Relaxed structures: I-42d AgAlTe2(101) on Fm-3m BaF2(111)

3 cells of AgAlTe2(101) on 8 of BaF2(111), with [11-1] along [1-21]; the film is strained by +2.4% and −0.8% in the plane and −0.6% along its normal. The learned potential PET-MAD placed the film on the substrate, for up to three pairs of terminations. DFT then relaxed up to 6 Å on each side of the interface, with the rest of the substrate held and the rest of the film rigid, and the same atoms of each slab alone.

The interface (24 Ag, 24 Al, 48 Ba, 96 F and 48 Te atoms), relaxed in r2SCAN+rVV10:
240
Lattice="0 7.5386 0 -17.4096 0 0 0 0 56" pbc="T T F"
F -15.233 3.768 6.856
F -10.88 3.768 6.856
F -6.528 3.768 6.856
F -2.176 3.768 6.856
F -13.057 7.537 6.856
F -8.704 7.537 6.856
F -4.352 7.537 6.856
F 0 7.537 6.856
Ba -15.236 1.251 7.681
Ba -10.884 1.251 7.681
Ba -6.532 1.251 7.681
Ba -2.179 1.251 7.681
Ba -13.06 5.02 7.681
Ba -8.708 5.02 7.681
Ba -4.355 5.02 7.681
Ba -0.003 5.02 7.681
F -13.058 2.509 8.588
F -8.706 2.509 8.588
F -4.353 2.509 8.588
F -0.001 2.509 8.588
F -15.234 6.278 8.588
F -10.882 6.278 8.588
F -6.529 6.278 8.588
F -2.177 6.278 8.588
F -15.233 1.258 10.325
F -10.88 1.258 10.325
F -6.528 1.258 10.325
F -2.175 1.258 10.325
F -13.056 5.028 10.325
F -8.704 5.028 10.325
F -4.352 5.028 10.325
F 0.001 5.028 10.325
Ba -13.062 2.512 11.235
Ba -8.709 2.512 11.235
Ba -4.357 2.512 11.235
Ba -0.004 2.512 11.235
Ba -15.238 6.282 11.235
Ba -10.886 6.282 11.235
Ba -6.533 6.282 11.235
Ba -2.181 6.282 11.235
F -13.057 0 12.136
F -8.705 0 12.136
F -4.352 0 12.136
F 0 0 12.136
F -15.233 3.769 12.136
F -10.881 3.769 12.136
F -6.529 3.769 12.136
F -2.176 3.769 12.136
F -13.057 2.513 13.913
F -8.705 2.513 13.913
F -4.352 2.513 13.913
F 0 2.513 13.913
F -15.233 6.282 13.913
F -10.881 6.282 13.913
F -6.529 6.282 13.913
F -2.176 6.282 13.913
Ba -13.057 0 14.801
Ba -8.705 0 14.801
Ba -4.352 0 14.801
Ba 0 0 14.801
Ba -15.233 3.769 14.801
Ba -10.881 3.769 14.801
Ba -6.529 3.769 14.801
Ba -2.176 3.769 14.801
F -15.233 1.256 15.69
F -10.881 1.256 15.69
F -6.529 1.256 15.69
F -2.176 1.256 15.69
F -13.057 5.026 15.69
F -8.705 5.026 15.69
F -4.352 5.026 15.69
F 0 5.026 15.69
F -13.057 0 17.466
F -8.705 0 17.466
F -4.352 0 17.466
F 0 0 17.466
F -15.233 3.769 17.466
F -10.881 3.769 17.466
F -6.529 3.769 17.466
F -2.176 3.769 17.466
Ba -15.233 1.256 18.355
Ba -10.881 1.256 18.355
Ba -6.529 1.256 18.355
Ba -2.176 1.256 18.355
Ba -13.057 5.026 18.355
Ba -8.705 5.026 18.355
Ba -4.352 5.026 18.355
Ba 0 5.026 18.355
F -13.057 2.513 19.243
F -8.705 2.513 19.243
F -4.352 2.513 19.243
F 0 2.513 19.243
F -15.233 6.282 19.243
F -10.881 6.282 19.243
F -6.529 6.282 19.243
F -2.176 6.282 19.243
F -15.233 1.256 21.02
F -10.881 1.256 21.02
F -6.529 1.256 21.02
F -2.176 1.256 21.02
F -13.057 5.026 21.02
F -8.705 5.026 21.02
F -4.352 5.026 21.02
F 0 5.026 21.02
Ba -17.407 2.478 21.945
Ba -8.709 2.522 21.928
Ba -4.33 2.509 21.893
Ba -15.207 6.318 21.934
Ba -10.864 6.265 21.907
Ba -6.546 6.27 21.924
Ba -2.179 6.28 21.882
Ba -13.103 2.529 21.96
F -12.958 0.007 22.748
F -0.013 7.472 22.736
F -6.485 3.746 22.805
F -15.302 3.804 22.769
F -2.16 3.817 22.813
F -4.396 7.511 22.793
F -8.727 0.028 22.858
F -10.888 3.763 22.866
F -15.199 1.187 24.227
F -4.191 2.484 24.505
F -2.124 6.482 24.529
F -8.683 2.755 24.583
F -14.967 5.971 24.629
F -6.721 6.15 24.59
F -10.935 6.194 24.621
F -0.328 2.356 24.693
F -13.022 2.806 24.712
Ba -13.073 0.135 25.304
Ba -17.173 7.423 25.322
Ba -15.434 3.522 25.36
Ba -4.423 7.528 25.401
Ba -8.73 0.092 25.479
Ba -6.34 3.692 25.458
Ba -10.836 3.776 25.537
Ba -2.212 3.98 25.459
F -10.895 1.29 25.717
F -6.519 1.21 25.759
F -17.367 5.016 25.906
F -4.371 5.122 25.998
F -15.201 0.6 27.267
F -3.701 2.63 27.336
F -9.436 5.557 27.294
Te -13.7 5.147 28.003
Te -2.176 7.393 28.109
Te -8.352 2.549 28.24
Al -2.959 2.224 28.838
Al -8.785 5.031 28.828
Al -14.545 7.527 28.767
Te -12.319 1.372 29.046
Te -6.522 6.362 29.019
Te -0.72 3.616 29.081
Al -6.988 1.221 30.017
Al -12.723 3.781 30.02
Al -1.088 6.044 30.023
Te -4.753 2.448 30.698
Te -10.543 5.085 30.746
Te -16.29 7.37 30.677
Ag -5.293 5.163 31.235
Ag -11.107 0.232 31.262
Ag -16.857 2.501 31.295
Te -14.404 3.668 32.042
Te -2.772 6.172 32.042
Te -8.599 1.19 32.086
Ag -3.401 1.23 32.825
Ag -9.217 3.787 32.82
Ag -14.983 6.242 32.871
Te -12.7 0.093 33.552
Te -1.094 2.606 33.552
Te -6.897 5.118 33.552
Al -7.494 0.062 34.172
Al -13.297 2.575 34.172
Al -1.691 5.088 34.172
Te -5.317 1.387 34.855
Te -11.12 3.899 34.855
Te -16.923 6.412 34.855
Al -17.318 1.377 35.545
Al -5.712 3.89 35.545
Al -11.515 6.403 35.545
Te -9.24 0.075 36.138
Te -15.043 2.588 36.138
Te -3.436 5.101 36.138
Ag -3.906 0.189 36.946
Ag -9.709 2.702 36.946
Ag -15.512 5.215 36.946
Te -1.495 1.413 37.636
Te -7.298 3.926 37.636
Te -13.101 6.439 37.636
Ag -13.779 1.498 38.375
Ag -2.173 4.011 38.375
Ag -7.976 6.524 38.375
Te -5.636 0.31 39.126
Te -11.44 2.822 39.126
Te -17.243 5.335 39.126
Al -0.43 0.279 39.746
Al -6.233 2.792 39.746
Al -12.037 5.305 39.746
Te -15.662 1.603 40.429
Te -4.056 4.116 40.429
Te -9.859 6.629 40.429
Al -10.254 1.594 41.119
Al -16.057 4.107 41.119
Al -4.451 6.62 41.119
Te -2.176 0.292 41.712
Te -7.979 2.804 41.712
Te -13.782 5.317 41.712
Ag -14.252 0.406 42.52
Ag -2.645 2.919 42.52
Ag -8.448 5.431 42.52
Te -11.841 1.63 43.21
Te -0.234 4.143 43.21
Te -6.037 6.656 43.21
Ag -6.715 1.715 43.949
Ag -12.519 4.228 43.949
Ag -0.912 6.741 43.949
Te -15.993 0.509 44.714
Te -4.387 3.022 44.714
Te -10.19 5.535 44.714
Al -10.797 0.469 45.318
Al -16.6 2.982 45.318
Al -4.994 5.495 45.318
Te -8.605 1.818 45.986
Te -14.408 4.331 45.986
Te -2.802 6.844 45.986
Al -3.289 1.794 46.783
Al -9.093 4.307 46.783
Al -14.896 6.82 46.783
Te -12.634 0.671 47.206
Te -1.028 3.184 47.206
Te -6.831 5.697 47.206
Ag -6.604 0.99 47.666
Ag -12.407 3.503 47.666
Ag -0.801 6.016 47.666
Ag -17.192 1.162 48.333
Ag -5.586 3.675 48.333
Ag -11.389 6.188 48.333
Te -4.356 1.503 49.12
Te -10.159 4.016 49.12
Te -15.962 6.529 49.12

The strained slab of I-42d AgAlTe2(101) alone (24 Ag, 24 Al and 48 Te atoms), relaxed in r2SCAN+rVV10:
96
Lattice="0 7.5386 0 -17.4096 0 0 0 0 34.56" pbc="T T F"
Te -8.238 2.415 6.75
Te -14.043 4.928 6.749
Te -2.437 7.442 6.748
Te -12.277 1.212 7.721
Te -0.672 3.724 7.721
Te -6.475 6.238 7.72
Al -2.646 2.092 8.01
Al -8.448 4.603 8.011
Al -14.252 7.116 8.011
Al -7.014 1.114 8.624
Al -12.819 3.628 8.623
Al -1.212 6.141 8.622
Te -4.801 2.482 9.348
Te -10.605 4.993 9.349
Te -16.408 7.507 9.349
Ag -11.05 0.154 9.999
Ag -16.853 2.667 9.999
Ag -5.246 5.181 9.999
Te -8.571 1.183 10.756
Te -14.374 3.695 10.757
Te -2.768 6.209 10.756
Ag -3.439 1.278 11.469
Ag -9.242 3.79 11.47
Ag -15.045 6.303 11.47
Te -12.715 0.088 12.244
Te -1.108 2.601 12.244
Te -6.911 5.114 12.244
Al -7.508 0.057 12.864
Al -13.312 2.57 12.864
Al -1.705 5.083 12.864
Te -5.331 1.382 13.547
Te -11.134 3.894 13.547
Te -16.937 6.407 13.547
Al -17.332 1.372 14.237
Al -5.726 3.885 14.237
Al -11.529 6.398 14.237
Te -9.254 0.07 14.83
Te -15.057 2.583 14.83
Te -3.451 5.096 14.83
Ag -3.92 0.184 15.638
Ag -9.723 2.697 15.638
Ag -15.527 5.21 15.638
Te -1.509 1.408 16.328
Te -7.312 3.921 16.328
Te -13.116 6.434 16.328
Ag -13.794 1.493 17.067
Ag -2.187 4.006 17.067
Ag -7.99 6.519 17.067
Te -5.651 0.305 17.818
Te -11.454 2.817 17.818
Te -17.257 5.33 17.818
Al -0.444 0.274 18.438
Al -6.247 2.787 18.438
Al -12.051 5.3 18.438
Te -15.677 1.598 19.121
Te -4.07 4.111 19.121
Te -9.873 6.624 19.121
Al -10.268 1.589 19.811
Al -16.072 4.102 19.811
Al -4.465 6.615 19.811
Te -2.19 0.287 20.404
Te -7.993 2.8 20.404
Te -13.796 5.312 20.404
Ag -14.266 0.401 21.212
Ag -2.659 2.914 21.212
Ag -8.463 5.426 21.212
Te -11.855 1.625 21.902
Te -0.248 4.138 21.902
Te -6.051 6.651 21.902
Ag -6.73 1.71 22.641
Ag -12.533 4.223 22.641
Ag -0.926 6.736 22.641
Te -16.007 0.504 23.406
Te -4.401 3.017 23.406
Te -10.204 5.53 23.406
Al -10.811 0.464 24.01
Al -16.614 2.977 24.01
Al -5.008 5.49 24.01
Te -8.619 1.813 24.678
Te -14.422 4.326 24.678
Te -2.816 6.839 24.678
Al -3.304 1.79 25.475
Al -9.107 4.302 25.475
Al -14.91 6.815 25.475
Te -12.648 0.666 25.898
Te -1.042 3.179 25.898
Te -6.845 5.692 25.898
Ag -6.618 0.985 26.358
Ag -12.421 3.498 26.358
Ag -0.815 6.011 26.358
Ag -17.206 1.157 27.025
Ag -5.6 3.67 27.025
Ag -11.403 6.183 27.025
Te -4.37 1.498 27.812
Te -10.173 4.011 27.812
Te -15.977 6.524 27.812

The interface (24 Ag, 24 Al, 48 Ba, 96 F and 48 Te atoms), relaxed in r2SCAN+rVV10:
240
Lattice="0 7.5386 0 -17.4096 0 0 0 0 56" pbc="T T F"
F -15.233 3.768 6.657
F -10.88 3.768 6.657
F -6.528 3.768 6.657
F -2.176 3.768 6.657
F -13.057 7.537 6.657
F -8.704 7.537 6.657
F -4.352 7.537 6.657
F 0 7.537 6.657
Ba -15.236 1.251 7.482
Ba -10.884 1.251 7.482
Ba -6.532 1.251 7.482
Ba -2.179 1.251 7.482
Ba -13.06 5.02 7.482
Ba -8.708 5.02 7.482
Ba -4.355 5.02 7.482
Ba -0.003 5.02 7.482
F -13.058 2.509 8.39
F -8.706 2.509 8.39
F -4.353 2.509 8.39
F -0.001 2.509 8.39
F -15.234 6.278 8.39
F -10.882 6.278 8.39
F -6.529 6.278 8.39
F -2.177 6.278 8.39
F -15.233 1.258 10.126
F -10.88 1.258 10.126
F -6.528 1.258 10.126
F -2.175 1.258 10.126
F -13.056 5.028 10.126
F -8.704 5.028 10.126
F -4.352 5.028 10.126
F 0.001 5.028 10.126
Ba -13.062 2.512 11.036
Ba -8.709 2.512 11.036
Ba -4.357 2.512 11.036
Ba -0.004 2.512 11.036
Ba -15.238 6.282 11.036
Ba -10.886 6.282 11.036
Ba -6.533 6.282 11.036
Ba -2.181 6.282 11.036
F -13.057 0 11.937
F -8.705 0 11.937
F -4.352 0 11.937
F 0 0 11.937
F -15.233 3.769 11.937
F -10.881 3.769 11.937
F -6.529 3.769 11.937
F -2.176 3.769 11.937
F -13.057 2.513 13.714
F -8.705 2.513 13.714
F -4.352 2.513 13.714
F 0 2.513 13.714
F -15.233 6.282 13.714
F -10.881 6.282 13.714
F -6.529 6.282 13.714
F -2.176 6.282 13.714
Ba -13.057 0 14.602
Ba -8.705 0 14.602
Ba -4.352 0 14.602
Ba 0 0 14.602
Ba -15.233 3.769 14.602
Ba -10.881 3.769 14.602
Ba -6.529 3.769 14.602
Ba -2.176 3.769 14.602
F -15.233 1.256 15.491
F -10.881 1.256 15.491
F -6.529 1.256 15.491
F -2.176 1.256 15.491
F -13.057 5.026 15.491
F -8.705 5.026 15.491
F -4.352 5.026 15.491
F 0 5.026 15.491
F -13.057 0 17.267
F -8.705 0 17.267
F -4.352 0 17.267
F 0 0 17.267
F -15.233 3.769 17.267
F -10.881 3.769 17.267
F -6.529 3.769 17.267
F -2.176 3.769 17.267
Ba -15.233 1.256 18.156
Ba -10.881 1.256 18.156
Ba -6.529 1.256 18.156
Ba -2.176 1.256 18.156
Ba -13.057 5.026 18.156
Ba -8.705 5.026 18.156
Ba -4.352 5.026 18.156
Ba 0 5.026 18.156
F -13.057 2.513 19.044
F -8.705 2.513 19.044
F -4.352 2.513 19.044
F 0 2.513 19.044
F -15.233 6.282 19.044
F -10.881 6.282 19.044
F -6.529 6.282 19.044
F -2.176 6.282 19.044
F -15.233 1.256 20.821
F -10.881 1.256 20.821
F -6.529 1.256 20.821
F -2.176 1.256 20.821
F -13.057 5.026 20.821
F -8.705 5.026 20.821
F -4.352 5.026 20.821
F 0 5.026 20.821
Ba -13.059 2.517 21.73
Ba -8.71 2.51 21.717
Ba -4.34 2.511 21.716
Ba -0.005 2.518 21.724
Ba -15.225 6.282 21.706
Ba -10.878 6.276 21.718
Ba -6.527 6.296 21.727
Ba -2.191 6.277 21.72
F -13.044 0.006 22.627
F -15.246 3.763 22.625
F -10.867 3.77 22.631
F -6.513 3.774 22.609
F -8.715 7.532 22.63
F -0.006 7.526 22.576
F -4.349 0.017 22.658
F -2.192 3.781 22.654
F -15.204 6.219 24.328
F -8.684 2.47 24.351
F -4.325 2.483 24.382
F -0.101 2.515 24.36
F -13.002 2.579 24.362
F -10.913 6.268 24.368
F -2.2 6.314 24.37
F -6.507 6.371 24.366
Ba -6.501 3.788 25.211
Ba -17.4 7.49 25.186
Ba -13.034 0.014 25.252
Ba -4.357 0.037 25.325
Ba -15.264 3.779 25.261
Ba -10.86 3.757 25.287
Ba -2.181 3.785 25.321
Ba -8.736 7.534 25.283
F -15.221 1.264 25.523
F -8.628 4.987 25.806
F -4.365 5.102 25.906
F -10.895 1.271 26.097
F -0.018 5.012 26.068
F -13.124 5.041 26.234
F -2.109 1.202 26.313
F -6.625 1.269 26.286
Te -10.197 5.867 28.407
Te -16 0.843 28.459
Te -4.446 3.27 28.454
Ag -1.282 0.798 28.562
Ag -6.884 2.159 28.586
Ag -12.791 5.35 28.645
Ag -11.344 0.353 29.757
Ag -17.07 2.962 29.77
Ag -5.37 5.439 29.774
Te -9.111 2.186 30.077
Te -14.916 4.784 30.15
Te -3.239 7.272 30.106
Al -9.626 4.752 30.649
Al -3.897 2.223 30.724
Al -15.511 7.313 30.735
Te -7.427 6.035 31.432
Te -13.286 1.036 31.487
Te -1.68 3.524 31.468
Al -7.849 1.018 32.083
Al -13.619 3.574 32.107
Al -2.028 6.053 32.103
Te -5.591 2.207 32.725
Te -11.324 4.73 32.676
Te -17.19 7.243 32.741
Ag -0.226 2.321 33.511
Ag -6.029 4.834 33.511
Ag -11.832 7.347 33.511
Te -9.421 1.033 34.201
Te -15.224 3.546 34.201
Te -3.618 6.059 34.201
Ag -4.296 1.118 34.94
Ag -10.099 3.631 34.94
Ag -15.902 6.143 34.94
Te -1.956 2.442 35.692
Te -7.759 4.955 35.692
Te -13.562 7.468 35.692
Al -14.159 2.412 36.311
Al -2.553 4.925 36.311
Al -8.356 7.437 36.311
Te -6.179 1.223 36.994
Te -11.982 3.736 36.994
Te -0.375 6.249 36.994
Al -0.77 1.214 37.685
Al -6.574 3.727 37.685
Al -12.377 6.239 37.685
Te -15.905 2.424 38.277
Te -4.298 4.937 38.277
Te -10.101 7.45 38.277
Ag -4.768 0.025 39.085
Ag -10.571 2.538 39.085
Ag -16.374 5.051 39.085
Te -2.357 1.25 39.775
Te -8.16 3.763 39.775
Te -13.963 6.276 39.775
Ag -14.641 1.335 40.514
Ag -3.035 3.847 40.514
Ag -8.838 6.36 40.514
Te -6.498 0.146 41.266
Te -12.302 2.659 41.266
Te -0.695 5.172 41.266
Al -1.292 0.116 41.885
Al -7.095 2.628 41.885
Al -12.899 5.141 41.885
Te -16.524 1.44 42.568
Te -4.918 3.953 42.568
Te -10.721 6.466 42.568
Al -11.116 1.43 43.259
Al -16.919 3.943 43.259
Al -5.313 6.456 43.259
Te -3.038 0.128 43.851
Te -8.841 2.641 43.851
Te -14.644 5.154 43.851
Ag -15.097 0.241 44.676
Ag -3.49 2.754 44.676
Ag -9.293 5.267 44.676
Te -12.697 1.48 45.348
Te -1.09 3.993 45.348
Te -6.894 6.506 45.348
Ag -7.775 1.51 46.179
Ag -13.578 4.023 46.179
Ag -1.972 6.536 46.179
Te -16.972 0.334 46.741
Te -5.366 2.847 46.741
Te -11.169 5.36 46.741
Al -11.626 0.36 47.482
Al -0.019 2.872 47.482
Al -5.822 5.385 47.482
Al -3.607 1.535 48.078
Al -9.41 4.048 48.078
Al -15.213 6.561 48.078
Te -9.433 1.502 48.423
Te -15.236 4.014 48.423
Te -3.63 6.527 48.423
Te -13.434 0.325 49.339
Te -1.827 2.838 49.339
Te -7.63 5.351 49.339

The strained slab of I-42d AgAlTe2(101) alone (24 Ag, 24 Al and 48 Te atoms), relaxed in r2SCAN+rVV10:
96
Lattice="0 7.5386 0 -17.4096 0 0 0 0 34.56" pbc="T T F"
Te -15.985 0.766 6.764
Te -4.378 3.28 6.765
Te -10.182 5.792 6.765
Ag -1.023 0.232 7.525
Ag -6.826 2.745 7.525
Ag -12.63 5.258 7.525
Ag -11.26 0.272 8.23
Ag -17.063 2.784 8.23
Ag -5.457 5.298 8.23
Te -9.161 2.227 8.634
Te -14.964 4.74 8.634
Te -3.358 7.253 8.634
Al -3.863 2.295 9.093
Al -9.666 4.808 9.093
Al -15.469 7.321 9.092
Te -13.255 1.039 9.907
Te -1.648 3.552 9.907
Te -7.451 6.065 9.907
Al -7.822 1.057 10.577
Al -13.625 3.57 10.577
Al -2.019 6.083 10.577
Te -5.541 2.245 11.152
Te -11.344 4.758 11.152
Te -17.147 7.271 11.152
Ag -0.228 2.341 11.974
Ag -6.031 4.854 11.974
Ag -11.835 7.367 11.974
Te -9.424 1.052 12.664
Te -15.227 3.565 12.664
Te -3.62 6.078 12.664
Ag -4.298 1.137 13.403
Ag -10.102 3.65 13.403
Ag -15.905 6.163 13.403
Te -1.959 2.462 14.154
Te -7.762 4.974 14.154
Te -13.565 7.487 14.154
Al -14.162 2.431 14.774
Al -2.556 4.944 14.774
Al -8.359 7.457 14.774
Te -6.181 1.243 15.457
Te -11.985 3.755 15.457
Te -0.378 6.268 15.457
Al -0.773 1.233 16.147
Al -6.576 3.746 16.147
Al -12.38 6.259 16.147
Te -15.907 2.444 16.74
Te -4.301 4.957 16.74
Te -10.104 7.469 16.74
Ag -4.771 0.045 17.548
Ag -10.574 2.558 17.548
Ag -16.377 5.071 17.548
Te -2.36 1.269 18.238
Te -8.163 3.782 18.238
Te -13.966 6.295 18.238
Ag -14.644 1.354 18.977
Ag -3.038 3.867 18.977
Ag -8.841 6.38 18.977
Te -6.501 0.166 19.728
Te -12.304 2.678 19.728
Te -0.698 5.191 19.728
Al -1.295 0.135 20.348
Al -7.098 2.648 20.348
Al -12.901 5.161 20.348
Te -16.527 1.459 21.031
Te -4.92 3.972 21.031
Te -10.724 6.485 21.031
Al -11.119 1.45 21.721
Al -16.922 3.963 21.721
Al -5.316 6.476 21.721
Te -3.04 0.148 22.314
Te -8.843 2.661 22.314
Te -14.647 5.173 22.314
Ag -15.099 0.261 23.139
Ag -3.493 2.773 23.139
Ag -9.296 5.286 23.139
Te -12.699 1.5 23.811
Te -1.093 4.013 23.811
Te -6.896 6.525 23.811
Ag -7.777 1.529 24.642
Ag -13.581 4.042 24.642
Ag -1.974 6.555 24.642
Te -16.975 0.354 25.203
Te -5.369 2.866 25.203
Te -11.172 5.379 25.203
Al -11.628 0.379 25.945
Al -0.022 2.892 25.945
Al -5.825 5.405 25.945
Al -3.609 1.554 26.541
Al -9.413 4.067 26.541
Al -15.216 6.58 26.541
Te -9.435 1.521 26.885
Te -15.239 4.034 26.885
Te -3.632 6.547 26.885
Te -13.436 0.345 27.801
Te -1.83 2.857 27.801
Te -7.633 5.37 27.801
